Relaxed structures from a DFT study of an adlayer of atomic I on Si-terminated hexagonal MoSi2(10-11)

They can include metastable forms and reference structures, such as a clean host or a free molecule. Learned potentials proposed many of the starting structures, and made any amorphous part.

A slab (IMo18Si42), relaxed in rev-vdW-DF2 with the first 27 atoms held:
61
Lattice="10.3614 0 0 -1.1248 10.3002 0 0 0 22.5" pbc="T T F"
Si 4.466 0.665 6
Si 9.451 2.389 6.018
Si 7.545 4.098 6
Si 2.169 5.822 6.018
Si 0.262 7.532 6
Si 5.248 9.255 6.018
Si 1.502 1.751 6.596
Si 4.58 5.184 6.596
Si 7.659 8.617 6.596
Si 7.383 1.099 7.139
Mo 5.476 2.832 7.148
Si 0.1 4.532 7.139
Mo 8.555 6.265 7.148
Si 3.179 7.965 7.139
Mo 1.273 9.699 7.148
Mo 9.818 0.487 7.717
Mo 2.536 3.92 7.717
Mo 5.614 7.354 7.717
Si 3.408 1.566 8.296
Mo 8.417 3.292 8.287
Si 6.487 4.999 8.296
Mo 1.134 6.726 8.287
Si -0.796 8.433 8.296
Mo 4.213 10.159 8.287
Si 0.491 2.657 8.839
Si 3.57 6.09 8.839
Si 6.649 9.524 8.839
Si 1.396 0.37 9.368
Si 6.347 2.108 9.434
Si 4.468 3.806 9.389
Si 9.441 5.534 9.419
Si 7.547 7.236 9.364
Si 2.172 8.974 9.416
Si 8.744 1.474 10.036
Si 1.484 4.903 10.075
Si 4.564 8.346 10.08
Mo 2.366 2.541 10.534
Mo 5.425 5.994 10.468
Mo 8.502 9.427 10.483
Si 7.345 4.272 10.59
Si 0.063 7.684 10.558
Si 4.268 0.852 10.651
Mo 9.773 3.628 11.134
Mo 6.711 0.175 11.157
Mo 2.493 7.06 11.167
Mo 8.337 6.496 11.6
Mo 1.02 9.872 11.602
Mo 5.325 3.098 11.651
Si 0.192 1.256 11.794
Si 3.368 4.702 11.826
Si 6.472 8.142 11.826
Si 7.723 2.377 12.201
Si 0.356 5.859 12.236
Si 3.454 9.24 12.214
Si 1.377 3.547 12.822
Si 6.33 5.254 12.819
Si 4.53 6.866 12.821
Si 9.362 8.572 12.817
Si 7.624 10.299 12.866
Si 2.439 1.496 13.046
I 4.596 2.235 14.325

A slab (IMo18Si42), relaxed in rev-vdW-DF2 with the first 27 atoms held:
61
Lattice="10.3614 0 0 -1.1248 10.3002 0 0 0 22.5" pbc="T T F"
Si 4.466 0.665 6
Si 9.451 2.389 6.018
Si 7.545 4.098 6
Si 2.169 5.822 6.018
Si 0.262 7.532 6
Si 5.248 9.255 6.018
Si 1.502 1.751 6.596
Si 4.58 5.184 6.596
Si 7.659 8.617 6.596
Si 7.383 1.099 7.139
Mo 5.476 2.832 7.148
Si 0.1 4.532 7.139
Mo 8.555 6.265 7.148
Si 3.179 7.965 7.139
Mo 1.273 9.699 7.148
Mo 9.818 0.487 7.717
Mo 2.536 3.92 7.717
Mo 5.614 7.354 7.717
Si 3.408 1.566 8.296
Mo 8.417 3.292 8.287
Si 6.487 4.999 8.296
Mo 1.134 6.726 8.287
Si -0.796 8.433 8.296
Mo 4.213 10.159 8.287
Si 0.491 2.657 8.839
Si 3.57 6.09 8.839
Si 6.649 9.524 8.839
Si 1.389 0.373 9.381
Si 6.374 2.108 9.424
Si 4.465 3.804 9.378
Si 9.444 5.545 9.422
Si 7.545 7.239 9.374
Si 2.157 8.955 9.423
Si 8.77 1.47 10.069
Si 1.485 4.911 10.075
Si 4.569 8.343 10.081
Si 4.303 0.806 10.511
Mo 5.425 5.992 10.476
Mo 8.499 9.418 10.475
Mo 2.337 2.534 10.554
Si 7.345 4.274 10.58
Si 0.074 7.702 10.582
Mo 9.752 3.636 11.143
Mo 6.716 0.186 11.176
Mo 2.504 7.06 11.182
Mo 5.275 3.04 11.612
Mo 8.341 6.487 11.609
Mo 1.064 9.902 11.616
Si 0.283 1.255 11.812
Si 3.436 4.719 11.847
Si 6.476 8.142 11.832
Si 7.675 2.404 12.219
Si 3.479 9.257 12.231
Si 0.354 5.865 12.263
Si 3.478 1.547 12.744
Si 1.392 3.645 12.705
Si 8.791 0.018 12.841
Si 6.314 5.167 12.83
Si 4.58 6.876 12.843
Si 9.379 8.604 12.82
I 1.713 2.746 15.057

A slab (I2Mo18Si42), relaxed in rev-vdW-DF2 with the first 27 atoms held:
62
Lattice="10.3614 0 0 -1.1248 10.3002 0 0 0 22.5" pbc="T T F"
Si 4.466 0.665 6
Si 9.451 2.389 6.018
Si 7.545 4.098 6
Si 2.169 5.822 6.018
Si 0.262 7.532 6
Si 5.248 9.255 6.018
Si 1.502 1.751 6.596
Si 4.58 5.184 6.596
Si 7.659 8.617 6.596
Si 7.383 1.099 7.139
Mo 5.476 2.832 7.148
Si 0.1 4.532 7.139
Mo 8.555 6.265 7.148
Si 3.179 7.965 7.139
Mo 1.273 9.699 7.148
Mo 9.818 0.487 7.717
Mo 2.536 3.92 7.717
Mo 5.614 7.354 7.717
Si 3.408 1.566 8.296
Mo 8.417 3.292 8.287
Si 6.487 4.999 8.296
Mo 1.134 6.726 8.287
Si -0.796 8.433 8.296
Mo 4.213 10.159 8.287
Si 0.491 2.657 8.839
Si 3.57 6.09 8.839
Si 6.649 9.524 8.839
Si 1.395 0.366 9.358
Si 6.361 2.11 9.415
Si 4.471 3.802 9.385
Si 9.432 5.533 9.422
Si 7.548 7.232 9.382
Si 2.172 8.965 9.407
Si 8.745 1.473 10.03
Si 1.478 4.895 10.039
Si 4.566 8.34 10.074
Mo 2.368 2.538 10.54
Mo 5.455 5.98 10.51
Mo 8.504 9.426 10.477
Si 4.262 0.83 10.602
Si 7.346 4.276 10.632
Si 0.058 7.685 10.555
Mo 6.705 0.183 11.144
Mo 9.785 3.616 11.121
Mo 2.494 7.052 11.139
Mo 5.299 3.037 11.64
Mo 8.401 6.518 11.64
Mo 1.018 9.881 11.589
Si 0.182 1.248 11.78
Si 3.291 4.675 11.823
Si 6.459 8.143 11.823
Si 7.724 2.364 12.192
Si 0.426 5.844 12.199
Si 3.429 9.279 12.211
Si 4.447 7 12.825
Si 9.379 8.639 12.804
Si 1.349 3.531 12.851
Si 7.592 10.295 12.865
Si 2.43 1.489 13.039
Si 5.652 5.039 12.95
I 4.602 2.083 14.359
I 7.717 5.648 14.365

A slab (I2Mo18Si42), relaxed in rev-vdW-DF2 with the first 27 atoms held:
62
Lattice="10.3614 0 0 -1.1248 10.3002 0 0 0 22.5" pbc="T T F"
Si 4.466 0.665 6
Si 9.451 2.389 6.018
Si 7.545 4.098 6
Si 2.169 5.822 6.018
Si 0.262 7.532 6
Si 5.248 9.255 6.018
Si 1.502 1.751 6.596
Si 4.58 5.184 6.596
Si 7.659 8.617 6.596
Si 7.383 1.099 7.139
Mo 5.476 2.832 7.148
Si 0.1 4.532 7.139
Mo 8.555 6.265 7.148
Si 3.179 7.965 7.139
Mo 1.273 9.699 7.148
Mo 9.818 0.487 7.717
Mo 2.536 3.92 7.717
Mo 5.614 7.354 7.717
Si 3.408 1.566 8.296
Mo 8.417 3.292 8.287
Si 6.487 4.999 8.296
Mo 1.134 6.726 8.287
Si -0.796 8.433 8.296
Mo 4.213 10.159 8.287
Si 0.491 2.657 8.839
Si 3.57 6.09 8.839
Si 6.649 9.524 8.839
Si 1.393 0.367 9.367
Si 6.35 2.113 9.426
Si 4.463 3.804 9.39
Si 9.439 5.519 9.412
Si 7.546 7.237 9.371
Si 2.182 8.974 9.412
Si 8.742 1.471 10.038
Si 1.492 4.899 10.069
Si 4.567 8.333 10.061
Mo 2.367 2.54 10.533
Mo 5.423 5.984 10.468
Si 0.093 7.654 10.491
Si 4.263 0.854 10.638
Si 7.35 4.271 10.574
Mo 8.5 9.406 10.555
Mo 6.682 0.184 11.127
Mo 9.781 3.633 11.138
Mo 2.507 7.049 11.173
Mo 5.334 3.092 11.65
Mo 8.344 6.477 11.604
Mo 1.039 9.861 11.601
Si 0.237 1.267 11.781
Si 3.378 4.696 11.825
Si 6.43 8.111 11.806
Si 7.707 2.426 12.235
Si 0.378 5.839 12.229
Si 3.472 9.238 12.196
Si 8.635 0.19 12.73
Si -0.743 8.384 12.728
Si 1.386 3.531 12.837
Si 6.325 5.246 12.81
Si 4.547 6.866 12.836
Si 2.456 1.482 13.049
I 4.619 2.197 14.325
I 7.899 9.594 15.072

A slab (I2Mo18Si42), relaxed in rev-vdW-DF2 with the first 27 atoms held:
62
Lattice="10.3614 0 0 -1.1248 10.3002 0 0 0 22.5" pbc="T T F"
Si 4.466 0.665 6
Si 9.451 2.389 6.018
Si 7.545 4.098 6
Si 2.169 5.822 6.018
Si 0.262 7.532 6
Si 5.248 9.255 6.018
Si 1.502 1.751 6.596
Si 4.58 5.184 6.596
Si 7.659 8.617 6.596
Si 7.383 1.099 7.139
Mo 5.476 2.832 7.148
Si 0.1 4.532 7.139
Mo 8.555 6.265 7.148
Si 3.179 7.965 7.139
Mo 1.273 9.699 7.148
Mo 9.818 0.487 7.717
Mo 2.536 3.92 7.717
Mo 5.614 7.354 7.717
Si 3.408 1.566 8.296
Mo 8.417 3.292 8.287
Si 6.487 4.999 8.296
Mo 1.134 6.726 8.287
Si -0.796 8.433 8.296
Mo 4.213 10.159 8.287
Si 0.491 2.657 8.839
Si 3.57 6.09 8.839
Si 6.649 9.524 8.839
Si 1.393 0.37 9.366
Si 6.347 2.092 9.424
Si 4.467 3.802 9.401
Si 9.451 5.534 9.412
Si 7.542 7.232 9.366
Si 2.174 8.975 9.409
Si 8.75 1.467 10.029
Si 1.49 4.891 10.059
Si 4.564 8.346 10.072
Mo 2.367 2.533 10.53
Si 7.371 4.234 10.513
Mo 5.416 5.973 10.544
Si 0.058 7.686 10.546
Mo 8.505 9.426 10.484
Si 4.273 0.844 10.632
Mo 9.788 3.623 11.136
Mo 2.467 7.064 11.141
Mo 6.713 0.181 11.155
Mo 8.353 6.477 11.598
Mo 1.019 9.871 11.597
Mo 5.349 3.073 11.663
Si 0.187 1.25 11.794
Si 3.351 4.677 11.803
Si 6.523 8.159 11.841
Si 7.752 2.355 12.203
Si 0.373 5.859 12.214
Si 3.419 9.278 12.246
Si 6.569 5.061 12.73
Si 4.466 7.084 12.689
Si 1.395 3.548 12.832
Si 9.365 8.564 12.822
Si 7.629 10.296 12.888
Si 2.442 1.493 13.033
I 4.61 2.178 14.32
I 4.876 6.194 15.04

A slab (I2Mo18Si42), relaxed in rev-vdW-DF2 with the first 27 atoms held:
62
Lattice="10.3614 0 0 -1.1248 10.3002 0 0 0 22.5" pbc="T T F"
Si 4.466 0.665 6
Si 9.451 2.389 6.018
Si 7.545 4.098 6
Si 2.169 5.822 6.018
Si 0.262 7.532 6
Si 5.248 9.255 6.018
Si 1.502 1.751 6.596
Si 4.58 5.184 6.596
Si 7.659 8.617 6.596
Si 7.383 1.099 7.139
Mo 5.476 2.832 7.148
Si 0.1 4.532 7.139
Mo 8.555 6.265 7.148
Si 3.179 7.965 7.139
Mo 1.273 9.699 7.148
Mo 9.818 0.487 7.717
Mo 2.536 3.92 7.717
Mo 5.614 7.354 7.717
Si 3.408 1.566 8.296
Mo 8.417 3.292 8.287
Si 6.487 4.999 8.296
Mo 1.134 6.726 8.287
Si -0.796 8.433 8.296
Mo 4.213 10.159 8.287
Si 0.491 2.657 8.839
Si 3.57 6.09 8.839
Si 6.649 9.524 8.839
Si 1.387 0.372 9.38
Si 6.357 2.107 9.413
Si 4.466 3.801 9.363
Si 9.454 5.543 9.417
Si 7.549 7.236 9.368
Si 2.142 8.972 9.446
Si 4.54 8.338 10.044
Si 8.762 1.471 10.068
Si 1.487 4.921 10.086
Mo 2.348 2.563 10.459
Mo 5.425 5.983 10.469
Mo 8.512 9.409 10.531
Si 4.26 0.822 10.622
Si 7.347 4.251 10.559
Si 0.064 7.728 10.651
Mo 6.702 0.208 11.099
Mo 9.778 3.631 11.171
Mo 2.517 7.042 11.193
Mo 5.258 3.057 11.6
Mo 8.295 6.447 11.604
Mo 1.099 9.981 11.63
Si 0.268 1.265 11.811
Si 3.4 4.7 11.818
Si 6.335 8.135 11.804
Si 7.645 2.42 12.231
Si 0.366 5.821 12.221
Si 3.484 9.28 12.354
Si 8.643 0.109 12.818
Si 3.25 1.809 12.819
Si 1.44 3.406 12.812
Si 6.286 5.138 12.814
Si 4.566 6.842 12.841
Si 8.605 8.374 13.051
I 0.391 9.116 14.308
I 4.05 9.751 14.847

A slab (I3Mo18Si42), relaxed in rev-vdW-DF2 with the first 27 atoms held:
63
Lattice="10.3614 0 0 -1.1248 10.3002 0 0 0 22.5" pbc="T T F"
Si 4.466 0.665 6
Si 9.451 2.389 6.018
Si 7.545 4.098 6
Si 2.169 5.822 6.018
Si 0.262 7.532 6
Si 5.248 9.255 6.018
Si 1.502 1.751 6.596
Si 4.58 5.184 6.596
Si 7.659 8.617 6.596
Si 7.383 1.099 7.139
Mo 5.476 2.832 7.148
Si 0.1 4.532 7.139
Mo 8.555 6.265 7.148
Si 3.179 7.965 7.139
Mo 1.273 9.699 7.148
Mo 9.818 0.487 7.717
Mo 2.536 3.92 7.717
Mo 5.614 7.354 7.717
Si 3.408 1.566 8.296
Mo 8.417 3.292 8.287
Si 6.487 4.999 8.296
Mo 1.134 6.726 8.287
Si -0.796 8.433 8.296
Mo 4.213 10.159 8.287
Si 0.491 2.657 8.839
Si 3.57 6.09 8.839
Si 6.649 9.524 8.839
Si 1.394 0.36 9.355
Si 6.364 2.11 9.407
Si 4.468 3.799 9.384
Si 9.434 5.519 9.412
Si 7.548 7.23 9.394
Si 2.184 8.962 9.402
Si 8.742 1.471 10.032
Si 1.486 4.888 10.028
Si 4.573 8.326 10.055
Mo 2.369 2.536 10.54
Mo 5.457 5.97 10.511
Si 0.088 7.653 10.492
Si 4.257 0.834 10.588
Si 7.351 4.272 10.609
Mo 8.497 9.408 10.551
Mo 6.679 0.185 11.121
Mo 9.792 3.622 11.121
Mo 2.512 7.041 11.147
Mo 5.304 3.03 11.638
Mo 1.038 9.868 11.59
Mo 8.422 6.495 11.656
Si 0.233 1.266 11.758
Si 3.293 4.666 11.814
Si 6.43 8.11 11.8
Si 7.7 2.419 12.226
Si 0.451 5.818 12.194
Si 3.447 9.277 12.186
Si 8.624 0.196 12.719
Si -0.732 8.454 12.711
Si 4.469 6.999 12.841
Si 1.353 3.515 12.867
Si 5.648 5.028 12.947
Si 2.446 1.476 13.045
I 4.625 2.061 14.358
I 7.728 5.588 14.361
I 7.96 9.634 15.067

A slab (I3Mo18Si42), relaxed in rev-vdW-DF2 with the first 27 atoms held:
63
Lattice="10.3614 0 0 -1.1248 10.3002 0 0 0 22.5" pbc="T T F"
Si 4.466 0.665 6
Si 9.451 2.389 6.018
Si 7.545 4.098 6
Si 2.169 5.822 6.018
Si 0.262 7.532 6
Si 5.248 9.255 6.018
Si 1.502 1.751 6.596
Si 4.58 5.184 6.596
Si 7.659 8.617 6.596
Si 7.383 1.099 7.139
Mo 5.476 2.832 7.148
Si 0.1 4.532 7.139
Mo 8.555 6.265 7.148
Si 3.179 7.965 7.139
Mo 1.273 9.699 7.148
Mo 9.818 0.487 7.717
Mo 2.536 3.92 7.717
Mo 5.614 7.354 7.717
Si 3.408 1.566 8.296
Mo 8.417 3.292 8.287
Si 6.487 4.999 8.296
Mo 1.134 6.726 8.287
Si -0.796 8.433 8.296
Mo 4.213 10.159 8.287
Si 0.491 2.657 8.839
Si 3.57 6.09 8.839
Si 6.649 9.524 8.839
Si 1.394 0.361 9.378
Si 6.367 2.098 9.406
Si 4.473 3.794 9.379
Si 9.447 5.532 9.406
Si 7.552 7.228 9.378
Si 2.164 8.965 9.405
Si 8.762 1.466 10.034
Si 1.481 4.898 10.034
Si 4.56 8.332 10.034
Mo 2.378 2.542 10.519
Mo 5.457 5.976 10.519
Mo 8.536 9.409 10.518
Si 4.262 0.825 10.586
Si 7.341 4.259 10.586
Si 0.06 7.693 10.585
Mo 6.71 0.177 11.124
Mo 9.789 3.61 11.124
Mo 2.506 7.044 11.124
Mo 5.296 3.03 11.634
Mo 8.374 6.463 11.633
Mo 1.092 9.896 11.634
Si 0.206 1.238 11.809
Si 3.284 4.672 11.811
Si 6.364 8.106 11.811
Si 7.709 2.413 12.183
Si 0.426 5.847 12.182
Si 3.506 9.279 12.183
Si 8.617 0.114 12.863
Si 2.568 1.595 12.941
Si 1.336 3.546 12.863
Si 5.645 5.029 12.942
Si 4.414 6.981 12.863
Si 8.723 8.462 12.941
I 4.646 2.073 14.398
I 7.725 5.506 14.396
I 0.44 8.94 14.396

A slab (I3Mo18Si42), relaxed in rev-vdW-DF2 with the first 27 atoms held:
63
Lattice="10.3614 0 0 -1.1248 10.3002 0 0 0 22.5" pbc="T T F"
Si 4.466 0.665 6
Si 9.451 2.389 6.018
Si 7.545 4.098 6
Si 2.169 5.822 6.018
Si 0.262 7.532 6
Si 5.248 9.255 6.018
Si 1.502 1.751 6.596
Si 4.58 5.184 6.596
Si 7.659 8.617 6.596
Si 7.383 1.099 7.139
Mo 5.476 2.832 7.148
Si 0.1 4.532 7.139
Mo 8.555 6.265 7.148
Si 3.179 7.965 7.139
Mo 1.273 9.699 7.148
Mo 9.818 0.487 7.717
Mo 2.536 3.92 7.717
Mo 5.614 7.354 7.717
Si 3.408 1.566 8.296
Mo 8.417 3.292 8.287
Si 6.487 4.999 8.296
Mo 1.134 6.726 8.287
Si -0.796 8.433 8.296
Mo 4.213 10.159 8.287
Si 0.491 2.657 8.839
Si 3.57 6.09 8.839
Si 6.649 9.524 8.839
Si 1.393 0.365 9.364
Si 6.351 2.098 9.416
Si 4.463 3.799 9.401
Si 9.451 5.517 9.404
Si 7.544 7.231 9.372
Si 2.184 8.972 9.406
Si 8.747 1.462 10.032
Si 1.499 4.886 10.049
Si 4.566 8.334 10.058
Mo 2.369 2.532 10.53
Si 7.377 4.236 10.504
Mo 5.416 5.966 10.539
Si 0.087 7.659 10.479
Si 4.267 0.846 10.617
Mo 8.504 9.407 10.555
Mo 6.686 0.19 11.123
Mo 9.797 3.624 11.138
Mo 2.483 7.05 11.15
Mo 8.36 6.462 11.608
Mo 1.04 9.858 11.599
Mo 5.354 3.073 11.663
Si 0.237 1.26 11.778
Si 3.353 4.67 11.805
Si 6.48 8.125 11.809
Si 7.731 2.406 12.231
Si 0.394 5.83 12.202
Si 3.445 9.281 12.229
Si 8.636 0.185 12.741
Si 6.551 5.069 12.726
Si 4.475 7.074 12.699
Si -0.722 8.374 12.731
Si 1.402 3.53 12.85
Si 2.458 1.479 13.039
I 4.633 2.151 14.319
I 4.926 6.144 15.036
I 7.917 9.538 15.067

A slab (I3Mo18Si42), relaxed in rev-vdW-DF2 with the first 27 atoms held:
63
Lattice="10.3614 0 0 -1.1248 10.3002 0 0 0 22.5" pbc="T T F"
Si 4.466 0.665 6
Si 9.451 2.389 6.018
Si 7.545 4.098 6
Si 2.169 5.822 6.018
Si 0.262 7.532 6
Si 5.248 9.255 6.018
Si 1.502 1.751 6.596
Si 4.58 5.184 6.596
Si 7.659 8.617 6.596
Si 7.383 1.099 7.139
Mo 5.476 2.832 7.148
Si 0.1 4.532 7.139
Mo 8.555 6.265 7.148
Si 3.179 7.965 7.139
Mo 1.273 9.699 7.148
Mo 9.818 0.487 7.717
Mo 2.536 3.92 7.717
Mo 5.614 7.354 7.717
Si 3.408 1.566 8.296
Mo 8.417 3.292 8.287
Si 6.487 4.999 8.296
Mo 1.134 6.726 8.287
Si -0.796 8.433 8.296
Mo 4.213 10.159 8.287
Si 0.491 2.657 8.839
Si 3.57 6.09 8.839
Si 6.649 9.524 8.839
Si 1.389 0.369 9.383
Si 6.353 2.101 9.434
Si 4.467 3.798 9.374
Si 9.45 5.538 9.401
Si 7.55 7.232 9.356
Si 2.157 8.98 9.417
Si 8.76 1.456 10.041
Si 4.545 8.35 10.039
Si 1.485 4.91 10.069
Mo 2.367 2.549 10.505
Mo 5.425 5.996 10.469
Mo 8.528 9.395 10.524
Si 4.264 0.853 10.63
Si 7.332 4.236 10.583
Si 0.059 7.695 10.602
Mo 9.784 3.634 11.102
Mo 2.505 7.057 11.147
Mo 6.711 0.191 11.15
Mo 5.3 3.099 11.621
Mo 8.297 6.442 11.584
Mo 1.083 9.916 11.642
Si 0.19 1.256 11.837
Si 3.367 4.71 11.813
Si 6.347 8.113 11.787
Si 0.352 5.838 12.206
Si 3.511 9.25 12.195
Si 7.685 2.461 12.349
Si 8.658 0.077 12.822
Si 1.354 3.564 12.818
Si 6.298 5.197 12.805
Si 4.516 6.852 12.86
Si 2.58 1.619 12.953
Si 8.608 8.348 13.029
I 4.639 2.226 14.343
I 0.402 8.945 14.36
I 8.231 2.918 14.873

A slab (I4Mo18Si42), relaxed in rev-vdW-DF2 with the first 27 atoms held:
64
Lattice="10.3614 0 0 -1.1248 10.3002 0 0 0 22.5" pbc="T T F"
Si 4.466 0.665 6
Si 9.451 2.389 6.018
Si 7.545 4.098 6
Si 2.169 5.822 6.018
Si 0.262 7.532 6
Si 5.248 9.255 6.018
Si 1.502 1.751 6.596
Si 4.58 5.184 6.596
Si 7.659 8.617 6.596
Si 7.383 1.099 7.139
Mo 5.476 2.832 7.148
Si 0.1 4.532 7.139
Mo 8.555 6.265 7.148
Si 3.179 7.965 7.139
Mo 1.273 9.699 7.148
Mo 9.818 0.487 7.717
Mo 2.536 3.92 7.717
Mo 5.614 7.354 7.717
Si 3.408 1.566 8.296
Mo 8.417 3.292 8.287
Si 6.487 4.999 8.296
Mo 1.134 6.726 8.287
Si -0.796 8.433 8.296
Mo 4.213 10.159 8.287
Si 0.491 2.657 8.839
Si 3.57 6.09 8.839
Si 6.649 9.524 8.839
Si 1.391 0.36 9.353
Si 6.361 2.115 9.409
Si 4.464 3.801 9.384
Si 9.435 5.521 9.424
Si 7.546 7.228 9.387
Si 2.179 8.967 9.397
Si 8.743 1.482 10.039
Si 1.482 4.886 10.035
Si 4.57 8.327 10.051
Mo 2.369 2.528 10.526
Mo 5.45 5.972 10.506
Si 0.08 7.638 10.515
Mo 8.499 9.412 10.541
Si 4.256 0.831 10.591
Si 7.35 4.283 10.611
Mo 6.679 0.191 11.123
Mo 2.517 7.053 11.109
Mo 9.797 3.633 11.152
Mo 5.292 3.041 11.639
Mo 8.404 6.515 11.638
Mo 1.032 9.861 11.583
Si 0.242 1.266 11.758
Si 3.271 4.679 11.833
Si 6.42 8.114 11.791
Si 7.689 2.429 12.229
Si 3.446 9.264 12.184
Si 0.44 5.865 12.347
Si 8.626 0.198 12.707
Si -0.748 8.459 12.737
Si 1.385 3.488 12.836
Si 4.451 6.997 12.833
Si 5.651 5.042 12.948
Si 2.465 1.46 13.038
I 7.723 5.604 14.337
I 4.625 2.054 14.362
I 0.946 6.374 14.899
I 8.085 9.586 15.027

A slab (I4Mo18Si42), relaxed in rev-vdW-DF2 with the first 27 atoms held:
64
Lattice="10.3614 0 0 -1.1248 10.3002 0 0 0 22.5" pbc="T T F"
Si 4.466 0.665 6
Si 9.451 2.389 6.018
Si 7.545 4.098 6
Si 2.169 5.822 6.018
Si 0.262 7.532 6
Si 5.248 9.255 6.018
Si 1.502 1.751 6.596
Si 4.58 5.184 6.596
Si 7.659 8.617 6.596
Si 7.383 1.099 7.139
Mo 5.476 2.832 7.148
Si 0.1 4.532 7.139
Mo 8.555 6.265 7.148
Si 3.179 7.965 7.139
Mo 1.273 9.699 7.148
Mo 9.818 0.487 7.717
Mo 2.536 3.92 7.717
Mo 5.614 7.354 7.717
Si 3.408 1.566 8.296
Mo 8.417 3.292 8.287
Si 6.487 4.999 8.296
Mo 1.134 6.726 8.287
Si -0.796 8.433 8.296
Mo 4.213 10.159 8.287
Si 0.491 2.657 8.839
Si 3.57 6.09 8.839
Si 6.649 9.524 8.839
Si 1.388 0.365 9.367
Si 6.343 2.12 9.425
Si 4.467 3.807 9.381
Si 9.435 5.522 9.419
Si 7.562 7.228 9.38
Si 2.179 8.994 9.406
Si 8.725 1.476 10.037
Si 1.474 4.877 10.016
Si 4.531 8.329 10.103
Mo 2.369 2.54 10.535
Mo 5.479 5.986 10.462
Si 0.083 7.66 10.494
Mo 8.5 9.412 10.541
Si 7.351 4.292 10.621
Si 4.268 0.835 10.667
Mo 6.692 0.178 11.142
Mo 9.786 3.607 11.115
Mo 2.465 7.037 11.081
Mo 1.047 9.881 11.605
Mo 5.287 3.117 11.655
Mo 8.428 6.514 11.672
Si 6.469 8.123 11.676
Si 0.246 1.267 11.755
Si 3.251 4.705 11.812
Si 7.679 2.436 12.229
Si 0.442 5.807 12.182
Si 3.469 9.148 12.297
Si 8.639 0.189 12.714
Si -0.699 8.459 12.736
Si 1.353 3.528 12.864
Si 5.457 5.35 12.905
Si 2.461 1.493 13.058
Si 3.701 6.9 13.321
I 4.631 2.174 14.333
I 7.606 5.666 14.334
I 8.073 9.61 15.049
I 2.363 6.836 15.467

A slab (I4Mo18Si42), relaxed in rev-vdW-DF2 with the first 27 atoms held:
64
Lattice="10.3614 0 0 -1.1248 10.3002 0 0 0 22.5" pbc="T T F"
Si 4.466 0.665 6
Si 9.451 2.389 6.018
Si 7.545 4.098 6
Si 2.169 5.822 6.018
Si 0.262 7.532 6
Si 5.248 9.255 6.018
Si 1.502 1.751 6.596
Si 4.58 5.184 6.596
Si 7.659 8.617 6.596
Si 7.383 1.099 7.139
Mo 5.476 2.832 7.148
Si 0.1 4.532 7.139
Mo 8.555 6.265 7.148
Si 3.179 7.965 7.139
Mo 1.273 9.699 7.148
Mo 9.818 0.487 7.717
Mo 2.536 3.92 7.717
Mo 5.614 7.354 7.717
Si 3.408 1.566 8.296
Mo 8.417 3.292 8.287
Si 6.487 4.999 8.296
Mo 1.134 6.726 8.287
Si -0.796 8.433 8.296
Mo 4.213 10.159 8.287
Si 0.491 2.657 8.839
Si 3.57 6.09 8.839
Si 6.649 9.524 8.839
Si 1.394 0.366 9.355
Si 6.37 2.111 9.412
Si 4.477 3.794 9.377
Si 9.431 5.527 9.407
Si 7.544 7.228 9.394
Si 2.183 8.967 9.402
Si 8.742 1.472 10.037
Si 1.475 4.873 10.012
Si 4.572 8.324 10.055
Mo 5.454 5.963 10.507
Si 0.089 7.658 10.489
Mo 8.493 9.4 10.544
Si 4.259 0.835 10.602
Mo 2.381 2.538 10.557
Si 7.366 4.27 10.614
Mo 6.678 0.176 11.117
Mo 9.811 3.623 11.14
Mo 2.514 7.018 11.133
Mo 5.316 3.032 11.648
Mo 1.037 9.865 11.589
Si 3.34 4.684 11.709
Mo 8.425 6.495 11.658
Si 0.202 1.222 11.764
Si 6.434 8.108 11.79
Si 0.45 5.831 12.175
Si 3.445 9.272 12.193
Si 7.708 2.426 12.25
Si 8.608 0.206 12.738
Si -0.734 8.451 12.718
Si 4.481 7.001 12.846
Si 1.14 3.376 12.963
Si 5.658 5.029 12.958
Si 2.394 1.432 13.107
I 7.753 5.565 14.348
I 4.593 2.081 14.35
I 7.99 9.58 15.055
I 1.366 4.785 15.151

A slab (I5Mo18Si42), relaxed in rev-vdW-DF2 with the first 27 atoms held:
65
Lattice="10.3614 0 0 -1.1248 10.3002 0 0 0 22.5" pbc="T T F"
Si 4.466 0.665 6
Si 9.451 2.389 6.018
Si 7.545 4.098 6
Si 2.169 5.822 6.018
Si 0.262 7.532 6
Si 5.248 9.255 6.018
Si 1.502 1.751 6.596
Si 4.58 5.184 6.596
Si 7.659 8.617 6.596
Si 7.383 1.099 7.139
Mo 5.476 2.832 7.148
Si 0.1 4.532 7.139
Mo 8.555 6.265 7.148
Si 3.179 7.965 7.139
Mo 1.273 9.699 7.148
Mo 9.818 0.487 7.717
Mo 2.536 3.92 7.717
Mo 5.614 7.354 7.717
Si 3.408 1.566 8.296
Mo 8.417 3.292 8.287
Si 6.487 4.999 8.296
Mo 1.134 6.726 8.287
Si -0.796 8.433 8.296
Mo 4.213 10.159 8.287
Si 0.491 2.657 8.839
Si 3.57 6.09 8.839
Si 6.649 9.524 8.839
Si 1.381 0.363 9.394
Si 6.371 2.095 9.407
Si 4.462 3.797 9.356
Si 9.457 5.548 9.404
Si 7.542 7.232 9.364
Si 2.151 8.965 9.436
Si 4.545 8.338 10.043
Si 8.772 1.451 10.055
Si 1.482 4.912 10.062
Si 4.293 0.799 10.522
Mo 2.331 2.535 10.532
Si 7.358 4.2 10.509
Mo 5.424 5.966 10.53
Mo 8.522 9.393 10.517
Si 0.063 7.723 10.626
Mo 6.728 0.205 11.114
Mo 9.77 3.634 11.118
Mo 2.488 7.058 11.171
Mo 5.261 3.044 11.565
Mo 8.298 6.428 11.592
Mo 1.136 9.969 11.644
Si 0.24 1.243 11.812
Si 3.398 4.682 11.799
Si 6.382 8.147 11.806
Si 0.341 5.843 12.231
Si 7.642 2.428 12.379
Si 3.529 9.376 12.411
Si 1.367 3.622 12.684
Si 6.475 4.972 12.743
Si 4.471 7.027 12.706
Si 8.667 0.07 12.813
Si 3.488 1.655 12.755
Si 8.627 8.346 13.038
I 0.418 9.052 14.291
I 8.032 2.789 14.932
I 3.998 9.853 14.942
I 1.951 2.67 15.001
I 5.022 5.907 14.979
